Relaxed crystal structures

TlZnCl3 (Pnma), relaxed in r2SCAN+rVV10:
{"group": "Pnma", "cell": {"a": 8.832, "b": 3.707, "c": 14.402}, "sites": [["Zn", "4c", 0.1601, 0.25, 0.0528], ["Tl", "4c", 0.4431, 0.25, 0.8255], ["Cl", "4c", 0.0263, 0.25, 0.9028], ["Cl", "4c", 0.1796, 0.25, 0.4977], ["Cl", "4c", 0.268, 0.25, 0.2012]]}

TlZnCl3 (P63/mmc), relaxed in r2SCAN+rVV10:
{"group": "P6_3/mmc", "cell": {"a": 6.843, "c": 5.923}, "sites": [["Zn", "2a", 0, 0, 0], ["Tl", "2d", "1/3", "2/3", 0.75], ["Cl", "6h", 0.1641, 0.3282, 0.25]]}

TlZnCl3 (Pnma), relaxed in r2SCAN+rVV10:
{"group": "Pnma", "cell": {"a": 5.994, "b": 6.862, "c": 11.735}, "sites": [["Tl", "4c", 0.2411, 0.25, 0.0865], ["Zn", "4c", 0.056, 0.25, 0.75], ["Cl", "4c", 0.3099, 0.25, 0.586], ["Cl", "8d", 0.1903, 0.5058, 0.3337]]}

TlZnCl3 (P212121), relaxed in r2SCAN+rVV10:
{"group": "P2_12_12_1", "cell": {"a": 5.75, "b": 6.984, "c": 13.561}, "sites": [["Tl", "4a", 0.2255, 0.8232, 0.3654], ["Zn", "4a", 0.6289, 0.2922, 0.4192], ["Cl", "4a", 0.7237, 0.1978, 0.5773], ["Cl", "4a", 0.7269, 0.5956, 0.3929], ["Cl", "4a", 0.7214, 0.0596, 0.3145]]}

TlZnBr3 (P212121), relaxed in r2SCAN+rVV10:
{"group": "P2_12_12_1", "cell": {"a": 6.052, "b": 7.282, "c": 14.252}, "sites": [["Tl", "4a", 0.2456, 0.8411, 0.3668], ["Zn", "4a", 0.6415, 0.299, 0.4204], ["Br", "4a", 0.7333, 0.1896, 0.5779], ["Br", "4a", 0.739, 0.6102, 0.396], ["Br", "4a", 0.7345, 0.0695, 0.3095]]}

TlCdCl3 (Cmcm), relaxed in r2SCAN+rVV10:
{"group": "Cmcm", "cell": {"a": 3.881, "b": 13.108, "c": 10.129}, "sites": [["Cd", "4a", 0, 0, 0], ["Tl", "4c", 0, 0.2568, 0.25], ["Cl", "4c", 0, 0.9452, 0.25], ["Cl", "8f", 0, 0.6325, 0.041]]}
